Relaxed structures: C2/m In2Ge2O7(110) on Fm-3m K2SiF6(111)

3 cells of In2Ge2O7(110) on 3 of K2SiF6(111), with [1-10] along [10-1]; the film is strained by +3.1% and −3.1% in the plane and +0.1% along its normal. The learned potential PET-MAD placed the film on the substrate, for up to three pairs of terminations. DFT then relaxed up to 6 Å on each side of the interface, with the rest of the substrate held and the rest of the film rigid, and the same atoms of each slab alone.

The interface (72 F, 24 Ge, 24 In, 24 K, 84 O and 12 Si atoms), relaxed in r2SCAN+rVV10:
240
Lattice="5.5895 0 0 -2.7947 14.5219 0 0 0 51.84" pbc="T T F"
K -0.003 3.221 6.621
K 2.792 8.062 6.621
K -0.003 12.902 6.621
F 1.202 0.691 6.725
F 4.378 0.693 6.726
F 2.79 3.443 6.725
F 1.584 5.533 6.726
F 3.996 5.531 6.725
F -0.005 8.284 6.725
F -1.211 10.374 6.726
F 1.202 10.372 6.725
F 2.79 13.124 6.725
Si 2.791 4.837 7.681
Si -0.004 9.677 7.681
Si 2.791 14.518 7.681
F -0.004 1.377 8.674
F 1.594 4.147 8.675
F 3.986 4.145 8.675
F 2.791 6.218 8.674
F -1.201 8.987 8.675
F 1.191 8.986 8.675
F -0.004 11.059 8.674
F -1.604 13.827 8.675
F 1.594 13.828 8.675
K 2.792 1.609 8.889
K -0.002 6.449 8.889
K 2.792 11.29 8.889
K 0 0 11.182
K 2.795 4.841 11.182
K 0 9.681 11.182
F 2.795 0.226 11.343
F 1.593 2.307 11.343
F 3.996 2.307 11.343
F 0 5.067 11.343
F -1.201 7.148 11.343
F 1.201 7.148 11.343
F 2.795 9.908 11.343
F -1.593 11.988 11.343
F 1.593 11.988 11.343
Si 2.795 1.613 12.323
Si 0 6.454 12.323
Si 2.795 11.295 12.323
F 1.593 0.92 13.304
F 3.996 0.92 13.304
F 2.795 3.001 13.304
F 1.201 5.761 13.304
F 4.388 5.761 13.304
F 0 7.841 13.304
F -1.593 10.601 13.304
F 1.593 10.601 13.304
F 2.795 12.682 13.304
K 0 3.227 13.464
K 2.795 8.068 13.464
K 0 12.908 13.464
K 2.795 1.613 15.746
K 0 6.454 15.746
K 2.795 11.295 15.746
F 0 1.84 15.906
F 1.201 3.921 15.906
F 4.388 3.921 15.906
F 2.795 6.681 15.906
F -1.593 8.761 15.906
F 1.593 8.761 15.906
F 0 11.521 15.906
F -1.201 13.602 15.906
F 1.201 13.602 15.906
Si 0 3.227 16.887
Si 2.795 8.068 16.887
Si 0 12.908 16.887
F 1.201 2.534 17.868
F 4.388 2.534 17.868
F 0 4.614 17.868
F 1.593 7.374 17.868
F 3.996 7.374 17.868
F 2.795 9.455 17.868
F -1.201 12.215 17.868
F 1.201 12.215 17.868
F 0 14.296 17.868
K 0 0 18.028
K 2.795 4.841 18.028
K 0 9.681 18.028
K 2.771 8.135 20.313
K 0.046 12.904 20.341
K 0.057 3.218 20.371
F 1.663 5.514 20.447
F 4.05 5.525 20.437
F 1.101 10.372 20.371
F 4.666 0.631 20.454
F 2.877 3.453 20.576
F -0.12 8.343 20.555
F -1.305 10.393 20.607
F 2.863 13.034 21
F 1.389 0.461 21.086
Si 2.869 4.898 21.488
Si -0.015 9.76 21.505
Si 2.719 14.52 21.787
F 2.863 6.337 22.353
K 0.081 6.528 22.378
F 1.253 9.07 22.375
F 0.09 11.197 22.35
F 1.664 4.243 22.474
F 4.099 4.277 22.479
F 1.28 14.032 22.484
F -0.149 1.484 22.56
F -1.122 9.095 22.634
K 2.821 1.833 22.76
K 2.761 11.23 22.898
F -2.026 13.838 23.183
O 1.439 1.27 24.942
O 0.405 6.083 24.896
O -0.595 10.917 24.934
O 2.494 8.187 25.115
O 3.529 3.202 25.192
O 1.732 12.747 25.163
In -2.334 14.082 25.498
In -1.422 9.206 25.643
In -0.514 4.423 25.651
Ge 1.345 7.16 25.92
Ge 0.388 11.958 25.943
Ge 2.266 2.335 26.03
O 1.002 3.369 26.733
O 0.065 8.119 26.731
O -0.809 13.072 26.665
O 2.134 6.111 27.072
O 1.011 10.92 27.221
O 2.89 1.349 27.32
O 0.005 0.216 27.499
O -0.863 5.088 27.596
O -1.858 9.895 27.575
Ge 4.253 0.955 28.345
Ge 3.32 5.825 28.327
Ge 2.348 10.656 28.328
In -1.256 13.583 28.724
In 0.616 3.874 28.788
In -0.32 8.747 28.773
O 2.784 12.143 29.134
O 4.675 2.429 29.188
O 3.713 7.302 29.159
O 2.413 4.764 29.374
O 1.477 9.602 29.417
O 0.554 14.412 29.394
O 0.288 0.007 30.238
O 1.664 2.5 30.25
O -0.644 4.847 30.238
O 0.732 7.34 30.25
O -1.575 9.688 30.238
O -0.199 12.181 30.25
In 3.484 3.386 30.761
In 2.553 8.226 30.761
In 1.621 13.067 30.761
Ge 0.7 1.402 31.206
Ge -0.231 6.243 31.206
Ge -1.163 11.084 31.206
O 4.948 2.2 32.016
O 4.016 7.041 32.016
O 3.085 11.881 32.016
O 1.785 0.749 32.391
O 0.854 5.59 32.391
O -0.078 10.43 32.391
O 3.272 4.114 32.756
O 2.341 8.954 32.756
O 1.409 13.795 32.756
Ge 2.864 0.072 33.567
Ge 1.932 4.913 33.567
Ge 1 9.753 33.567
In 4.735 2.927 34.012
In 3.804 7.768 34.012
In 2.872 12.608 34.012
O 3.282 1.46 34.544
O 0.966 3.816 34.522
O 2.35 6.3 34.544
O 0.035 8.656 34.522
O 1.419 11.141 34.544
O -0.897 13.497 34.522
O 0.219 1.597 35.505
O 3.501 3.945 35.493
O -0.712 6.438 35.505
O 2.57 8.786 35.493
O -1.644 11.278 35.505
O 1.638 13.626 35.493
In 2.04 2.483 36.017
In 1.108 7.324 36.017
In 0.177 12.164 36.017
Ge 4.846 0.5 36.461
Ge 3.914 5.34 36.461
Ge 2.982 10.181 36.461
O 3.504 1.298 37.272
O 2.572 6.138 37.272
O 1.641 10.979 37.272
O -0.591 4.687 37.646
O -1.522 9.528 37.646
O -2.454 14.368 37.646
O 1.828 3.211 38.011
O 0.896 8.052 38.011
O -0.035 12.892 38.011
Ge 0.488 4.01 38.823
Ge -0.444 8.851 38.823
Ge -1.376 13.691 38.823
In 3.291 2.025 39.267
In 2.359 6.865 39.267
In 1.428 11.706 39.267
O 1.838 0.557 39.8
O -0.478 2.913 39.777
O 0.906 5.398 39.8
O -1.409 7.754 39.777
O -0.025 10.238 39.8
O -2.341 12.595 39.777
O 4.373 0.66 40.674
O 3.441 5.5 40.674
O 2.509 10.341 40.674
O 2.139 2.962 40.873
O 1.207 7.802 40.873
O 0.276 12.643 40.873
In 0.572 1.554 41.278
In -0.36 6.394 41.278
In -1.292 11.235 41.278
Ge 2.533 4.438 41.721
Ge 1.602 9.278 41.721
Ge 0.67 14.119 41.721
O 2.039 0.322 42.431
O 1.107 5.162 42.431
O 0.176 10.003 42.431
O 3.719 4.119 42.961
O 2.787 8.959 42.961
O 1.856 13.8 42.961
O 0.175 2.115 43.345
O -0.756 6.956 43.345
O -1.688 11.796 43.345
Ge 4.493 3.095 44.164
Ge 3.561 7.936 44.164
Ge 2.63 12.776 44.164
In 1.687 0.978 44.382
In 0.756 5.819 44.382
In -0.176 10.659 44.382
O 3.301 2.082 44.936
O 2.37 6.923 44.936
O 1.438 11.764 44.936
O -0.193 4.198 45.181
O -1.125 9.039 45.181
O -2.056 13.879 45.181

The strained slab of C2/m In2Ge2O7(110) alone (24 Ge, 24 In and 84 O atoms), relaxed in r2SCAN+rVV10:
132
Lattice="5.5895 0 0 -2.7947 14.5219 0 0 0 33.6" pbc="T T F"
O 1.373 1.218 6.639
O 0.441 6.059 6.639
O -0.49 10.899 6.639
O 3.467 3.329 6.907
O 2.535 8.17 6.907
O 1.603 13.01 6.907
In -0.504 4.438 7.436
In -1.436 9.279 7.436
In -2.368 14.119 7.436
Ge 2.269 2.317 7.668
Ge 1.337 7.158 7.668
Ge 0.406 11.998 7.668
O 0.994 3.296 8.482
O 0.063 8.136 8.482
O -0.869 12.977 8.482
O 3.019 1.285 8.878
O 2.087 6.126 8.878
O 1.156 10.966 8.878
O 0.063 0.255 9.38
O -0.868 5.096 9.381
O -1.8 9.937 9.381
Ge 4.229 0.982 10.098
Ge 3.297 5.823 10.098
Ge 2.366 10.664 10.098
In 0.604 3.871 10.544
In -0.328 8.712 10.544
In -1.259 13.553 10.544
O 4.628 2.456 10.946
O 3.696 7.296 10.946
O 2.764 12.137 10.946
O 2.398 4.755 11.148
O 1.467 9.596 11.148
O 0.535 14.436 11.148
O 0.276 0.01 12.025
O 1.652 2.503 12.037
O -0.656 4.851 12.025
O 0.72 7.344 12.037
O -1.587 9.691 12.025
O -0.212 12.184 12.037
In 3.472 3.389 12.549
In 2.54 8.229 12.549
In 1.609 13.07 12.549
Ge 0.688 1.406 12.993
Ge -0.243 6.246 12.993
Ge -1.175 11.087 12.993
O 4.936 2.203 13.804
O 4.004 7.044 13.804
O 3.073 11.885 13.804
O 1.773 0.752 14.178
O 0.842 5.593 14.178
O -0.09 10.434 14.178
O 3.26 4.117 14.543
O 2.329 8.958 14.543
O 1.397 13.798 14.543
Ge 2.851 0.075 15.355
Ge 1.92 4.916 15.355
Ge 0.988 9.757 15.355
In 4.723 2.93 15.799
In 3.792 7.771 15.799
In 2.86 12.612 15.799
O 3.27 1.463 16.332
O 0.954 3.819 16.309
O 2.338 6.304 16.332
O 0.023 8.66 16.309
O 1.407 11.144 16.332
O -0.909 13.501 16.309
O 0.207 1.6 17.292
O 3.489 3.948 17.28
O -0.724 6.441 17.292
O 2.558 8.789 17.28
O -1.656 11.282 17.292
O 1.626 13.63 17.28
In 2.027 2.486 17.804
In 1.096 7.327 17.804
In 0.164 12.168 17.804
Ge 4.833 0.503 18.248
Ge 3.902 5.344 18.248
Ge 2.97 10.184 18.248
O 3.492 1.301 19.059
O 2.56 6.142 19.059
O 1.628 10.982 19.059
O -0.603 4.69 19.434
O -1.534 9.531 19.434
O -2.466 14.372 19.434
O 1.816 3.215 19.798
O 0.884 8.055 19.798
O -0.047 12.896 19.798
Ge 0.475 4.013 20.61
Ge -0.456 8.854 20.61
Ge -1.388 13.695 20.61
In 3.279 2.028 21.054
In 2.347 6.869 21.054
In 1.416 11.709 21.054
O 1.826 0.56 21.587
O -0.49 2.917 21.565
O 0.894 5.401 21.587
O -1.422 7.757 21.565
O -0.038 10.242 21.587
O -2.353 12.598 21.565
O 4.361 0.663 22.461
O 3.429 5.504 22.461
O 2.497 10.344 22.461
O 2.127 2.965 22.66
O 1.195 7.806 22.66
O 0.264 12.646 22.66
In 0.559 1.557 23.065
In -0.372 6.397 23.065
In -1.304 11.238 23.065
Ge 2.521 4.441 23.508
Ge 1.59 9.282 23.508
Ge 0.658 14.122 23.508
O 2.027 0.325 24.218
O 1.095 5.166 24.218
O 0.163 10.006 24.218
O 3.707 4.122 24.748
O 2.775 8.962 24.748
O 1.844 13.803 24.748
O 0.163 2.119 25.132
O -0.769 6.959 25.132
O -1.7 11.8 25.132
Ge 4.481 3.098 25.951
Ge 3.549 7.939 25.951
Ge 2.617 12.78 25.951
In 1.675 0.981 26.169
In 0.743 5.822 26.169
In -0.188 10.663 26.169
O 3.289 2.086 26.723
O 2.357 6.926 26.723
O 1.426 11.767 26.723
O -0.205 4.201 26.968
O -1.137 9.042 26.968
O -2.068 13.883 26.968
